Relaxed structures from a DFT study of the aqueous oxidation of the Ge-Si bond of Ge(OH)3-SiH3 (a cluster model of SiGe) by peracetic acid; 3 further explicit waters

They can include metastable forms and fragments. Learned potentials proposed many of the starting structures.

The reactants' complex (2 C, 1 Ge, 16 H, 9 O and 1 Si atoms, singlet), relaxed in B3LYP-D4 in a continuum of water:
29
pbc="F F F"
O 1.352 -0.16 -0.692
Ge -0.383 -0.549 -1.17
O -1.261 0.624 -0.123
O -0.639 0.026 -2.831
Si -0.944 -2.858 -0.866
O 1.539 0.489 1.862
O 1.328 -0.779 2.488
C 0.034 -1.017 2.805
C -0.091 -2.296 3.573
O -0.878 -0.273 2.507
O 2.385 2.226 -1.704
O -1.595 3.241 -0.831
O -0.015 2.657 -3.035
H 1.988 -0.851 -0.941
H -1.124 0.43 0.83
H -0.415 0.993 -2.944
H -0.083 -3.662 -1.763
H -2.376 -3.02 -1.203
H -0.684 -3.176 0.556
H 1.511 0.246 0.885
H -0.931 -2.872 3.159
H -0.33 -2.039 4.618
H 0.833 -2.886 3.545
H 2.522 2.835 -0.963
H 2.054 1.395 -1.292
H -1.526 2.303 -0.527
H -2.536 3.376 -1.017
H 0.874 2.615 -2.609
H -0.607 2.982 -2.317

The products' complex (2 C, 1 Ge, 16 H, 9 O and 1 Si atoms, singlet), relaxed in B3LYP-D4 in a continuum of water:
29
pbc="F F F"
O -2.037 1.06 -2.847
Ge -1.406 0.429 -1.312
O -2.448 -0.874 -0.745
O -1.209 1.732 -0.124
Si 1.446 0.103 -2.741
O 0.182 -0.213 -1.73
O 0.681 -0.514 1.693
C 1.664 -0.846 1.031
C 2.044 -2.269 0.755
O 2.467 0.047 0.485
O -1.837 -1.425 1.84
O 1.351 2.408 0.578
O -2.612 1.209 2.102
H -2.873 1.543 -2.742
H -2.253 -1.141 0.191
H -1.731 1.573 0.717
H 2.435 -0.984 -2.57
H 0.98 0.129 -4.15
H 2.068 1.41 -2.42
H 0.421 2.209 0.3
H 1.489 -2.95 1.411
H 3.128 -2.408 0.877
H 1.797 -2.493 -0.296
H -2.025 -2.261 2.292
H -0.858 -1.292 1.87
H 2.075 0.982 0.573
H 1.706 2.983 -0.118
H -2.423 0.245 2.18
H -2.224 1.609 2.896

An intermediate (2 C, 1 Ge, 16 H, 9 O and 1 Si atoms, singlet), relaxed in B3LYP-D4 in a continuum of water:
29
pbc="F F F"
O -2.131 -2.165 1.767
Ge -1.506 -0.618 1.051
O 0.028 -0.447 2.059
O -2.511 0.688 1.842
Si -1.471 -0.388 -1.367
O 0.459 -0.25 -1.28
O 1.056 -1.378 -0.606
C 1.813 -2.175 -1.395
C 1.968 -1.816 -2.837
O 2.324 -3.133 -0.841
O 0.958 1.951 1.898
O -1.314 3.121 1.73
O 1.869 1.872 -0.475
H 0.095 2.51 1.854
H 0.727 -1.03 1.715
H -2.728 0.474 2.765
H -1.325 -1.693 -2.067
H -3.005 -0.354 -1.355
H -1.271 0.938 -2.025
H 1.377 1.074 -0.821
H 2.396 -0.807 -2.929
H 0.984 -1.797 -3.327
H 2.619 -2.554 -3.318
H -1.853 2.289 1.799
H -2.82 -2.57 1.215
H 0.63 0.987 2.023
H -1.559 3.659 2.499
H 1.38 1.966 0.952
H 2.811 1.645 -0.525

An intermediate (2 C, 1 Ge, 16 H, 9 O and 1 Si atoms, singlet), relaxed in B3LYP-D4 in a continuum of water:
29
pbc="F F F"
O -1.934 -3.033 -0.471
Ge -1.386 -1.477 0.265
O -2.923 -0.625 0.71
O -1.056 -0.636 -1.435
Si 0.396 -1.534 1.956
O 1.522 -0.587 0.753
O 0.943 0.702 0.444
C 1.805 1.601 -0.055
C 3.26 1.276 -0.08
O 1.301 2.641 -0.463
O 1.399 -1.361 -1.919
O -1.275 1.898 -1.456
O -3.063 2.107 0.581
H -1.778 -3.789 0.119
H -3.687 -0.953 0.204
H -0.12 -0.87 -1.756
H 1.509 -2.523 1.834
H -0.556 -2.434 2.753
H 0.397 -0.382 2.896
H 1.932 -0.745 -2.445
H 3.433 0.435 -0.768
H 3.597 0.956 0.917
H 3.819 2.157 -0.417
H -1.139 0.406 -1.442
H 1.666 -1.2 -0.983
H -0.424 2.259 -1.126
H -1.924 2.083 -0.728
H -2.683 2.498 1.383
H -3.033 1.131 0.73

An intermediate (2 C, 1 Ge, 16 H, 9 O and 1 Si atoms, singlet), relaxed in B3LYP-D4 in a continuum of water:
29
pbc="F F F"
O -3.342 1.292 -0.903
Ge -2.014 0.735 -2.111
O -1.934 -0.961 -1.29
O -0.508 1.532 -0.845
Si 1.969 -1.143 -2.621
O 1.846 0.059 -1.403
O 2.129 -0.565 -0.134
C 2.59 0.339 0.782
C 2.779 -0.341 2.101
O 2.771 1.502 0.52
O -3.464 1.247 1.781
O -0.735 0.975 1.711
O -0.529 -1.654 0.93
H -3.737 2.129 -1.196
H -1.618 -1.612 -1.937
H 0.361 1.146 -1.087
H 3.36 -1.637 -2.662
H 1.593 -0.354 -3.809
H 1.015 -2.231 -2.327
H -1.046 -1.417 0.116
H 2.793 -1.434 2.004
H 3.713 0.021 2.553
H 1.939 -0.047 2.75
H -3.47 1.226 0.785
H -3.916 0.435 2.054
H -1.705 1.081 1.869
H -0.613 1.35 0.149
H -0.62 0.001 1.59
H 0.393 -1.672 0.63
